Relaxed structures from a DFT study of these cases:
- MoO2Cl2 adsorbed on a full inhibitor layer of dichlorodimethylsilane (bound by SiMe2Cl2 → SiC2H6* + 2 Cl*; 2.0 per nm²) on bare W(110)
- the reaction MoO2Cl2 → MoO2Cl* + Cl* at a full inhibitor layer of dichlorodimethylsilane (bound by SiMe2Cl2 → SiC2H6* + 2 Cl*; 2.0 per nm²) on bare W(110)
- MoO2Cl2 adsorbed on a full inhibitor layer of dichlorodimethylsilane (bound by SiMe2Cl2 → SiC2H6* + 2 Cl*; 2.0 per nm²), less one molecule per cell, on bare W(110)
- the reaction MoO2Cl2 → MoO2Cl* + Cl* at a full inhibitor layer of dichlorodimethylsilane (bound by SiMe2Cl2 → SiC2H6* + 2 Cl*; 2.0 per nm²), less one molecule per cell, on bare W(110)

They can include metastable forms and reference structures, such as a clean host or a free molecule. Learned potentials proposed many of the starting structures, and made any amorphous part.

A slab (C6Cl8H18MoO2Si3W84), relaxed in r2SCAN+rVV10 with the first 42 atoms held:
122
Lattice="12.9382 0 0 -5.9863 11.47 0 0 0 25" pbc="T T F"
W 3.862 0.273 6
W 11.586 0.819 6
W 6.373 1.365 6
W 1.159 1.912 6
W 8.883 2.458 6
W 3.669 3.004 6
W -1.545 3.55 6
W 6.179 4.096 6
W 0.965 4.643 6
W 8.69 5.189 6
W 3.476 5.735 6
W -1.738 6.281 6
W 5.986 6.827 6
W 0.772 7.374 6
W 8.497 7.92 6
W 3.283 8.466 6
W -1.931 9.012 6
W 5.793 9.558 6
W 0.579 10.104 6
W -4.635 10.651 6
W 3.09 11.197 6
W 0 0 8.235
W 7.724 0.546 8.235
W 2.51 1.092 8.235
W 10.235 1.639 8.235
W 5.021 2.185 8.235
W -0.193 2.731 8.235
W 7.531 3.277 8.235
W 2.317 3.823 8.235
W 10.042 4.37 8.235
W 4.828 4.916 8.235
W -0.386 5.462 8.235
W 7.338 6.008 8.235
W 2.124 6.554 8.235
W -3.09 7.101 8.235
W 4.635 7.647 8.235
W -0.579 8.193 8.235
W 7.145 8.739 8.235
W 1.931 9.285 8.235
W -3.283 9.832 8.235
W 4.441 10.378 8.235
W -0.772 10.924 8.235
W 8.886 2.478 10.443
W -4.625 10.641 10.444
W 3.866 0.275 10.459
W 11.573 0.811 10.453
W 6.376 1.377 10.458
W 1.158 1.888 10.454
W 3.648 3 10.469
W -1.534 3.536 10.475
W 6.163 4.096 10.45
W 0.982 4.648 10.499
W 8.684 5.194 10.463
W 3.49 5.746 10.488
W -1.729 6.252 10.477
W 5.986 6.84 10.493
W 0.777 7.368 10.49
W 8.509 7.902 10.455
W 3.29 8.462 10.506
W -1.93 9 10.474
W 5.801 9.559 10.484
W 0.582 10.114 10.463
W 3.082 11.218 10.469
W 7.699 0.601 12.63
W -0.22 2.732 12.606
W 2.324 3.729 12.645
W 4.812 4.901 12.618
W 7.348 6 12.644
W -0.605 8.172 12.577
W 7.142 8.748 12.629
W 1.881 9.351 12.639
W -3.266 9.813 12.6
W -0.771 10.932 12.631
W 12.899 0.012 12.67
W 2.485 1.042 12.685
W 10.172 1.66 12.716
W 5.026 2.179 12.702
W 7.524 3.303 12.675
W 10.076 4.425 12.697
W -0.322 5.47 12.726
W 2.164 6.553 12.744
W -3.101 7.093 12.687
W 4.672 7.678 12.737
W 4.323 10.393 12.724
Cl -1.109 4.019 14.541
Cl 3.98 6.192 14.607
H 6.763 6.483 14.601
Cl 0.111 9.514 14.551
O 10.119 1.81 14.662
Si 8.483 4.464 14.738
O 4.225 10.556 14.734
H 7.958 0.159 14.803
Mo 11.381 0.45 14.838
Si 3.671 1.977 14.809
Si 6.492 2.369 14.835
Cl 0.759 6.448 14.791
Cl -3.192 8.507 14.759
Cl 6.113 8.607 14.81
H 2.167 4.114 14.877
Cl 0.941 0.235 14.97
C 7.451 5.941 15.275
C 7.432 0.857 15.496
C 2.632 3.376 15.567
H 8.072 6.708 15.733
H -2.325 11.143 15.769
H 6.747 5.562 16.018
H 6.779 0.211 16.087
H 8.245 1.228 16.127
H 1.789 2.906 16.083
C 3.788 0.673 16.186
H 3.177 3.996 16.283
H 5.419 4.135 16.295
C 9.34 4.139 16.392
C 5.99 3.223 16.464
H 9.831 3.173 16.477
H 10.093 4.924 16.518
H 4.747 0.684 16.703
H 3.006 0.833 16.932
Cl 11.583 1.025 17.149
H 5.374 2.556 17.069
H 6.865 3.46 17.069
H 8.625 4.267 17.207

A slab (C6Cl8H18MoO2Si3W84), relaxed in r2SCAN+rVV10 with the first 42 atoms held:
122
Lattice="12.9382 0 0 -5.9863 11.47 0 0 0 25" pbc="T T F"
W 3.862 0.273 6
W 11.586 0.819 6
W 6.373 1.365 6
W 1.159 1.912 6
W 8.883 2.458 6
W 3.669 3.004 6
W -1.545 3.55 6
W 6.179 4.096 6
W 0.965 4.643 6
W 8.69 5.189 6
W 3.476 5.735 6
W -1.738 6.281 6
W 5.986 6.827 6
W 0.772 7.374 6
W 8.497 7.92 6
W 3.283 8.466 6
W -1.931 9.012 6
W 5.793 9.558 6
W 0.579 10.104 6
W -4.635 10.651 6
W 3.09 11.197 6
W 0 0 8.235
W 7.724 0.546 8.235
W 2.51 1.092 8.235
W 10.235 1.639 8.235
W 5.021 2.185 8.235
W -0.193 2.731 8.235
W 7.531 3.277 8.235
W 2.317 3.823 8.235
W 10.042 4.37 8.235
W 4.828 4.916 8.235
W -0.386 5.462 8.235
W 7.338 6.008 8.235
W 2.124 6.554 8.235
W -3.09 7.101 8.235
W 4.635 7.647 8.235
W -0.579 8.193 8.235
W 7.145 8.739 8.235
W 1.931 9.285 8.235
W -3.283 9.832 8.235
W 4.441 10.378 8.235
W -0.772 10.924 8.235
W 3.866 0.27 10.457
W 11.571 0.807 10.48
W 6.387 1.387 10.456
W 1.162 1.886 10.46
W 8.893 2.476 10.451
W 3.665 3.01 10.461
W -1.541 3.521 10.473
W 6.168 4.106 10.467
W 0.973 4.641 10.495
W 8.677 5.184 10.46
W 3.477 5.729 10.468
W -1.721 6.279 10.513
W 5.991 6.841 10.474
W 0.769 7.368 10.503
W 8.504 7.916 10.483
W 3.284 8.461 10.451
W -1.923 8.994 10.477
W 5.808 9.565 10.464
W 0.565 10.093 10.463
W -4.624 10.635 10.479
W 3.086 11.226 10.458
W 7.709 0.62 12.588
W 2.558 1.122 12.634
W -0.208 2.694 12.626
W 4.786 4.916 12.631
W -3.128 7.063 12.632
W 4.621 7.689 12.588
W 1.892 9.358 12.582
W -0.747 10.956 12.594
W 12.886 0.014 12.726
W 5.049 2.208 12.727
W 7.524 3.304 12.705
W 2.322 3.761 12.675
W 10.06 4.384 12.694
W -0.349 5.429 12.669
W 7.325 6.043 12.669
W 2.135 6.532 12.689
W 7.054 8.723 12.723
W -3.283 9.821 12.661
W 4.351 10.318 12.702
W 10.181 1.62 12.794
W -0.6 8.232 12.822
Cl -1.108 3.993 14.538
Cl -4.202 11.231 14.453
Cl 3.999 6.462 14.607
Cl 0.516 6.679 14.642
H 6.92 6.75 14.586
Cl 0.348 9.777 14.573
O 10.135 1.561 14.742
H 2.032 4.379 14.736
Si 8.454 4.527 14.727
Cl -2.498 8.256 14.663
O 4.234 10.321 14.681
Si 3.607 2.227 14.779
Mo 11.414 0.209 14.877
Si 6.407 2.628 14.932
H 7.827 0.526 15.246
C 7.562 6.114 15.249
Cl 6.814 9.105 15.162
C 2.508 3.641 15.427
H 8.288 6.815 15.659
C 7.217 1.195 15.867
H 1.672 3.164 15.947
H 4.058 0.092 16.006
H 6.848 5.854 16.029
H 3.056 4.281 16.123
H 5.291 4.616 16.074
C 3.679 1.077 16.29
H 9.817 3.153 16.34
H 6.482 0.581 16.394
C 5.809 3.713 16.39
C 9.311 4.115 16.362
H 7.907 1.613 16.606
H 10.047 4.9 16.562
Cl -0.248 1.033 16.653
H 2.682 0.957 16.718
H 5.13 3.149 17.028
H 6.645 3.995 17.029
H 4.324 1.461 17.079
H 8.595 4.133 17.185

A slab (C6Cl8H18MoO2Si3W84), relaxed in r2SCAN+rVV10 with the first 42 atoms held:
122
Lattice="12.9382 0 0 -5.9863 11.47 0 0 0 25" pbc="T T F"
W 3.862 0.273 6
W 11.586 0.819 6
W 6.373 1.365 6
W 1.159 1.912 6
W 8.883 2.458 6
W 3.669 3.004 6
W -1.545 3.55 6
W 6.179 4.096 6
W 0.965 4.643 6
W 8.69 5.189 6
W 3.476 5.735 6
W -1.738 6.281 6
W 5.986 6.827 6
W 0.772 7.374 6
W 8.497 7.92 6
W 3.283 8.466 6
W -1.931 9.012 6
W 5.793 9.558 6
W 0.579 10.104 6
W -4.635 10.651 6
W 3.09 11.197 6
W 0 0 8.235
W 7.724 0.546 8.235
W 2.51 1.092 8.235
W 10.235 1.639 8.235
W 5.021 2.185 8.235
W -0.193 2.731 8.235
W 7.531 3.277 8.235
W 2.317 3.823 8.235
W 10.042 4.37 8.235
W 4.828 4.916 8.235
W -0.386 5.462 8.235
W 7.338 6.008 8.235
W 2.124 6.554 8.235
W -3.09 7.101 8.235
W 4.635 7.647 8.235
W -0.579 8.193 8.235
W 7.145 8.739 8.235
W 1.931 9.285 8.235
W -3.283 9.832 8.235
W 4.441 10.378 8.235
W -0.772 10.924 8.235
W 8.893 2.476 10.45
W 3.866 0.269 10.457
W 11.57 0.807 10.479
W 6.387 1.386 10.455
W 1.162 1.886 10.458
W 3.665 3.01 10.46
W -1.541 3.521 10.473
W 6.168 4.106 10.466
W 0.973 4.642 10.495
W 8.676 5.184 10.46
W 3.477 5.729 10.468
W -1.721 6.278 10.514
W 5.991 6.841 10.474
W 0.768 7.367 10.501
W 8.504 7.916 10.483
W 3.284 8.461 10.451
W -1.924 8.993 10.48
W 5.808 9.565 10.463
W 0.566 10.092 10.462
W -4.624 10.635 10.477
W 3.086 11.226 10.456
W 7.71 0.62 12.587
W 2.559 1.123 12.633
W -0.207 2.694 12.624
W 4.786 4.916 12.63
W -3.13 7.062 12.631
W 4.623 7.688 12.588
W 1.891 9.358 12.58
W -0.748 10.955 12.593
W 12.887 0.014 12.724
W 5.049 2.209 12.727
W 7.523 3.302 12.704
W 2.322 3.762 12.673
W 10.06 4.382 12.696
W -0.35 5.429 12.668
W 7.324 6.042 12.669
W 2.135 6.532 12.692
W 7.054 8.723 12.723
W -3.286 9.82 12.661
W 4.35 10.316 12.699
W 10.181 1.619 12.795
W -0.598 8.231 12.823
Cl -1.109 3.993 14.536
Cl -4.207 11.233 14.452
Cl 3.993 6.459 14.605
Cl 0.513 6.679 14.641
H 6.917 6.743 14.59
Cl 0.351 9.778 14.574
O 10.139 1.563 14.743
H 2.034 4.38 14.74
Si 8.454 4.523 14.728
Cl -2.5 8.26 14.66
O 4.233 10.317 14.68
Si 3.606 2.228 14.779
Mo 11.413 0.204 14.875
Si 6.404 2.631 14.934
Cl 6.812 9.104 15.162
H 7.821 0.531 15.255
C 7.565 6.112 15.25
C 2.507 3.641 15.431
H 8.293 6.814 15.653
C 7.206 1.197 15.873
H 1.671 3.163 15.949
H 4.056 0.09 16
H 6.857 5.854 16.036
H 3.056 4.278 16.129
H 5.293 4.625 16.07
C 3.679 1.074 16.287
H 9.819 3.148 16.338
H 6.467 0.582 16.391
C 5.803 3.719 16.389
C 9.309 4.108 16.363
Cl -0.25 1.043 16.645
H 7.888 1.613 16.62
H 10.042 4.894 16.567
H 2.681 0.954 16.714
H 5.118 3.158 17.023
H 6.639 3.996 17.032
H 4.324 1.457 17.077
H 8.592 4.12 17.185

A slab (C4Cl6H12MoO2Si2W84), relaxed in r2SCAN+rVV10 with the first 42 atoms held:
111
Lattice="12.9382 0 0 -5.9863 11.47 0 0 0 25" pbc="T T F"
W 3.862 0.273 6
W 11.586 0.819 6
W 6.373 1.365 6
W 1.159 1.912 6
W 8.883 2.458 6
W 3.669 3.004 6
W -1.545 3.55 6
W 6.179 4.096 6
W 0.965 4.643 6
W 8.69 5.189 6
W 3.476 5.735 6
W -1.738 6.281 6
W 5.986 6.827 6
W 0.772 7.374 6
W 8.497 7.92 6
W 3.283 8.466 6
W -1.931 9.012 6
W 5.793 9.558 6
W 0.579 10.104 6
W -4.635 10.651 6
W 3.09 11.197 6
W 0 0 8.235
W 7.724 0.546 8.235
W 2.51 1.092 8.235
W 10.235 1.639 8.235
W 5.021 2.185 8.235
W -0.193 2.731 8.235
W 7.531 3.277 8.235
W 2.317 3.823 8.235
W 10.042 4.37 8.235
W 4.828 4.916 8.235
W -0.386 5.462 8.235
W 7.338 6.008 8.235
W 2.124 6.554 8.235
W -3.09 7.101 8.235
W 4.635 7.647 8.235
W -0.579 8.193 8.235
W 7.145 8.739 8.235
W 1.931 9.285 8.235
W -3.283 9.832 8.235
W 4.441 10.378 8.235
W -0.772 10.924 8.235
W 3.666 3.012 10.44
W 6.168 4.084 10.446
W 6.018 6.803 10.43
W 3.858 0.285 10.466
W 11.581 0.808 10.495
W 6.368 1.36 10.483
W 1.155 1.91 10.463
W 8.887 2.437 10.464
W -1.537 3.547 10.451
W 0.965 4.659 10.472
W 8.697 5.175 10.482
W 3.48 5.733 10.496
W -1.743 6.282 10.455
W 0.775 7.37 10.492
W 8.501 7.91 10.481
W 3.275 8.464 10.498
W -1.93 9.01 10.496
W 5.789 9.56 10.467
W 0.566 10.116 10.483
W -4.64 10.637 10.468
W 3.085 11.193 10.482
W 12.918 0 12.65
W 2.498 1.077 12.614
W 10.213 1.622 12.628
W 4.962 2.189 12.638
W -0.209 2.771 12.619
W 2.27 3.723 12.626
W 10.053 4.388 12.629
W -0.398 5.468 12.642
W 7.3 5.969 12.647
W 4.774 7.651 12.6
W -0.642 8.174 12.638
W 1.982 9.299 12.641
W -3.289 9.89 12.607
W 7.746 0.534 12.706
W 7.505 3.267 12.672
W 4.773 4.905 12.668
W -3.1 7.079 12.704
W 7.173 8.752 12.664
W -0.785 10.94 12.717
W 2.092 6.546 12.811
W 4.424 10.338 12.797
O 3.939 6.278 13.957
O 1.97 7.998 14.319
Cl 12.111 1.556 14.611
Cl 1.249 5.025 14.623
Cl -4.04 8.612 14.583
Si 6.554 2.082 14.679
Si 8.403 4.466 14.666
H 6.747 6.579 14.705
Mo 3.801 8.393 14.714
H 2.07 11.325 14.727
Cl -0.695 9.513 14.767
C 7.307 5.856 15.345
Cl 4.494 10.556 15.301
C 7.561 0.624 15.371
H 6.508 5.374 15.913
H 6.897 0.024 15.996
H 8.377 1.032 15.972
H 9.912 2.983 16.003
H 5.021 3.568 15.992
H 7.89 6.495 16.013
C 5.621 2.683 16.208
C 9.378 3.916 16.186
H 4.948 1.891 16.549
H 10.109 4.683 16.452
Cl 4.836 7.653 16.672
H 6.319 2.906 17.022
H 8.701 3.787 17.037

A slab (C4Cl6H12MoO2Si2W84), relaxed in r2SCAN+rVV10 with the first 42 atoms held:
111
Lattice="12.9382 0 0 -5.9863 11.47 0 0 0 25" pbc="T T F"
W 3.862 0.273 6
W 11.586 0.819 6
W 6.373 1.365 6
W 1.159 1.912 6
W 8.883 2.458 6
W 3.669 3.004 6
W -1.545 3.55 6
W 6.179 4.096 6
W 0.965 4.643 6
W 8.69 5.189 6
W 3.476 5.735 6
W -1.738 6.281 6
W 5.986 6.827 6
W 0.772 7.374 6
W 8.497 7.92 6
W 3.283 8.466 6
W -1.931 9.012 6
W 5.793 9.558 6
W 0.579 10.104 6
W -4.635 10.651 6
W 3.09 11.197 6
W 0 0 8.235
W 7.724 0.546 8.235
W 2.51 1.092 8.235
W 10.235 1.639 8.235
W 5.021 2.185 8.235
W -0.193 2.731 8.235
W 7.531 3.277 8.235
W 2.317 3.823 8.235
W 10.042 4.37 8.235
W 4.828 4.916 8.235
W -0.386 5.462 8.235
W 7.338 6.008 8.235
W 2.124 6.554 8.235
W -3.09 7.101 8.235
W 4.635 7.647 8.235
W -0.579 8.193 8.235
W 7.145 8.739 8.235
W 1.931 9.285 8.235
W -3.283 9.832 8.235
W 4.441 10.378 8.235
W -0.772 10.924 8.235
W 3.662 3.005 10.442
W -1.54 3.556 10.45
W 6.014 6.805 10.434
W 3.868 0.287 10.465
W 11.585 0.818 10.483
W 6.369 1.363 10.481
W 1.158 1.918 10.476
W 8.892 2.438 10.465
W 6.167 4.086 10.451
W 0.956 4.655 10.482
W 8.695 5.18 10.482
W 3.48 5.733 10.498
W -1.743 6.285 10.461
W 0.777 7.373 10.495
W 8.501 7.91 10.479
W 3.274 8.465 10.502
W -1.928 9.012 10.495
W 5.788 9.555 10.451
W 0.568 10.117 10.482
W -4.634 10.651 10.474
W 3.078 11.19 10.471
W 10.203 1.654 12.599
W 4.937 2.192 12.634
W 2.288 3.787 12.611
W 10.085 4.356 12.637
W 4.79 7.676 12.611
W -0.631 8.169 12.642
W -3.275 9.881 12.595
W 6.928 11.435 12.607
W 7.722 0.536 12.697
W 2.478 1.116 12.674
W -0.258 2.726 12.678
W 7.512 3.273 12.675
W 4.768 4.919 12.67
W -0.366 5.475 12.65
W 7.309 5.969 12.65
W -3.094 7.06 12.7
W 7.199 8.748 12.654
W 1.994 9.313 12.654
W -0.778 10.941 12.704
W 2.103 6.572 12.837
W 4.45 10.395 12.763
O 3.957 6.318 13.957
O 2.022 8.036 14.329
Cl 0.714 1.254 14.595
Cl 1.269 5.013 14.634
Cl -4.034 8.629 14.589
Si 6.541 2.092 14.67
Si 8.39 4.49 14.657
H 6.736 6.601 14.703
Mo 3.857 8.514 14.707
H 2.057 11.334 14.736
Cl -0.732 9.522 14.761
Cl 4.597 10.731 15.23
C 7.294 5.877 15.344
C 7.534 0.629 15.374
H 9.996 3.069 15.945
H 6.494 5.392 15.908
H 6.863 0.027 15.99
H 8.34 1.042 15.985
H 5.015 3.591 15.977
H 7.876 6.514 16.013
C 5.609 2.704 16.197
C 9.416 3.969 16.152
H 10.107 4.77 16.426
H 4.931 1.917 16.538
Cl 4.945 7.837 16.661
H 6.305 2.925 17.012
H 8.753 3.789 17.005

A slab (C4Cl6H12MoO2Si2W84), relaxed in r2SCAN+rVV10 with the first 42 atoms held:
111
Lattice="12.9382 0 0 -5.9863 11.47 0 0 0 25" pbc="T T F"
W 3.862 0.273 6
W 11.586 0.819 6
W 6.373 1.365 6
W 1.159 1.912 6
W 8.883 2.458 6
W 3.669 3.004 6
W -1.545 3.55 6
W 6.179 4.096 6
W 0.965 4.643 6
W 8.69 5.189 6
W 3.476 5.735 6
W -1.738 6.281 6
W 5.986 6.827 6
W 0.772 7.374 6
W 8.497 7.92 6
W 3.283 8.466 6
W -1.931 9.012 6
W 5.793 9.558 6
W 0.579 10.104 6
W -4.635 10.651 6
W 3.09 11.197 6
W 0 0 8.235
W 7.724 0.546 8.235
W 2.51 1.092 8.235
W 10.235 1.639 8.235
W 5.021 2.185 8.235
W -0.193 2.731 8.235
W 7.531 3.277 8.235
W 2.317 3.823 8.235
W 10.042 4.37 8.235
W 4.828 4.916 8.235
W -0.386 5.462 8.235
W 7.338 6.008 8.235
W 2.124 6.554 8.235
W -3.09 7.101 8.235
W 4.635 7.647 8.235
W -0.579 8.193 8.235
W 7.145 8.739 8.235
W 1.931 9.285 8.235
W -3.283 9.832 8.235
W 4.441 10.378 8.235
W -0.772 10.924 8.235
W 3.664 3.012 10.438
W 6.012 6.805 10.43
W 3.854 0.267 10.488
W 11.576 0.812 10.495
W 6.375 1.368 10.47
W 1.155 1.902 10.473
W 8.884 2.442 10.462
W -1.534 3.544 10.451
W 6.168 4.091 10.452
W 0.964 4.663 10.474
W 8.686 5.169 10.474
W 3.481 5.734 10.499
W -1.749 6.283 10.452
W 0.775 7.363 10.486
W 8.505 7.926 10.481
W 3.27 8.468 10.495
W -1.921 9.012 10.488
W 5.8 9.568 10.486
W 0.564 10.119 10.475
W -4.641 10.638 10.478
W 3.085 11.197 10.487
W 2.527 1.124 12.611
W 10.21 1.621 12.639
W 4.973 2.208 12.639
W -0.193 2.75 12.605
W 2.276 3.742 12.632
W 10.071 4.363 12.624
W -3.077 7.024 12.625
W 4.736 7.658 12.602
W -0.641 8.147 12.613
W 7.15 8.706 12.638
W 1.943 9.309 12.646
W 7.725 0.545 12.704
W 7.505 3.276 12.677
W 4.777 4.92 12.672
W -0.398 5.457 12.669
W 7.338 6.013 12.667
W -3.28 9.834 12.706
W -0.777 10.989 12.665
W 6.956 11.458 12.707
W 2.083 6.57 12.816
W 4.391 10.346 12.794
O 3.918 6.291 13.965
O 1.911 8.033 14.336
Cl 12.028 1.619 14.613
Cl 1.238 5.043 14.622
Cl -1.435 9.593 14.602
Cl -5.025 9.964 14.61
Si 6.531 2.143 14.701
Si 8.444 4.472 14.662
H 6.866 6.661 14.721
Mo 3.763 8.413 14.712
H 1.974 11.338 14.761
C 7.48 5.968 15.344
Cl 4.445 10.587 15.293
C 7.447 0.625 15.402
H 8.156 6.627 15.894
H 6.727 0.031 15.971
H 9.837 2.908 16.03
H 5.16 3.764 16.023
H 6.736 5.555 16.031
H 8.236 0.986 16.066
C 5.664 2.821 16.237
C 9.367 3.877 16.198
H 10.149 4.594 16.461
H 4.91 2.103 16.569
Cl 4.873 7.685 16.636
H 8.678 3.804 17.046
H 6.373 2.964 17.059

A slab (C4Cl6H12MoO2Si2W84), relaxed in r2SCAN+rVV10 with the first 42 atoms held:
111
Lattice="12.9382 0 0 -5.9863 11.47 0 0 0 25" pbc="T T F"
W 3.862 0.273 6
W 11.586 0.819 6
W 6.373 1.365 6
W 1.159 1.912 6
W 8.883 2.458 6
W 3.669 3.004 6
W -1.545 3.55 6
W 6.179 4.096 6
W 0.965 4.643 6
W 8.69 5.189 6
W 3.476 5.735 6
W -1.738 6.281 6
W 5.986 6.827 6
W 0.772 7.374 6
W 8.497 7.92 6
W 3.283 8.466 6
W -1.931 9.012 6
W 5.793 9.558 6
W 0.579 10.104 6
W -4.635 10.651 6
W 3.09 11.197 6
W 0 0 8.235
W 7.724 0.546 8.235
W 2.51 1.092 8.235
W 10.235 1.639 8.235
W 5.021 2.185 8.235
W -0.193 2.731 8.235
W 7.531 3.277 8.235
W 2.317 3.823 8.235
W 10.042 4.37 8.235
W 4.828 4.916 8.235
W -0.386 5.462 8.235
W 7.338 6.008 8.235
W 2.124 6.554 8.235
W -3.09 7.101 8.235
W 4.635 7.647 8.235
W -0.579 8.193 8.235
W 7.145 8.739 8.235
W 1.931 9.285 8.235
W -3.283 9.832 8.235
W 4.441 10.378 8.235
W -0.772 10.924 8.235
W 3.279 8.492 10.436
W 3.864 0.274 10.482
W 11.574 0.803 10.488
W 6.373 1.376 10.491
W 1.171 1.91 10.469
W 8.885 2.459 10.469
W 3.671 3.01 10.452
W -1.525 3.547 10.454
W 6.167 4.104 10.471
W 0.965 4.645 10.475
W 8.692 5.177 10.455
W 3.468 5.729 10.469
W -1.743 6.277 10.472
W 6.012 6.83 10.462
W 0.765 7.372 10.472
W 8.505 7.916 10.466
W -1.926 9.014 10.511
W 5.787 9.553 10.48
W 0.566 10.113 10.492
W -4.633 10.624 10.46
W 3.08 11.213 10.463
W 2.563 1.085 12.615
W 10.273 1.629 12.642
W -0.161 2.744 12.625
W 7.334 6.05 12.626
W 2.135 6.584 12.607
W -3.158 7.03 12.633
W 4.577 7.66 12.606
W 1.879 9.303 12.588
W -5.956 11.449 12.593
W 7.796 0.591 12.709
W 5.031 2.211 12.668
W 7.584 3.289 12.7
W 2.355 3.779 12.667
W 10.079 4.388 12.661
W 4.824 4.9 12.66
W -0.399 5.421 12.661
W -0.618 8.158 12.696
W -3.289 9.864 12.653
W -0.747 11.016 12.709
W 7.129 8.756 12.803
W 4.357 10.365 12.801
Cl 12.102 1.381 14.531
Cl 1.359 5.262 14.557
Cl -2.581 8.366 14.578
Cl 0.346 9.397 14.569
Si 6.719 2.125 14.74
Cl 5.836 5.801 14.742
O 6.954 8.739 14.78
O 4.502 10.361 14.781
H 2.26 11.364 14.803
Si 8.917 3.94 14.917
Mo 5.119 8.622 14.864
C 7.614 0.58 15.406
H 8.336 6.356 15.578
H 9.987 1.816 15.926
H 0.878 11.433 15.897
H 5.065 3.471 16.068
C 8.628 5.427 16.062
H 8.312 0.946 16.156
C 5.682 2.593 16.244
C 9.743 2.831 16.219
Cl 3.663 7.726 16.422
H 5.035 1.752 16.503
H 10.682 3.334 16.474
H 9.578 5.601 16.578
H 7.882 5.185 16.826
H 6.344 2.785 17.095
H 9.138 2.806 17.132
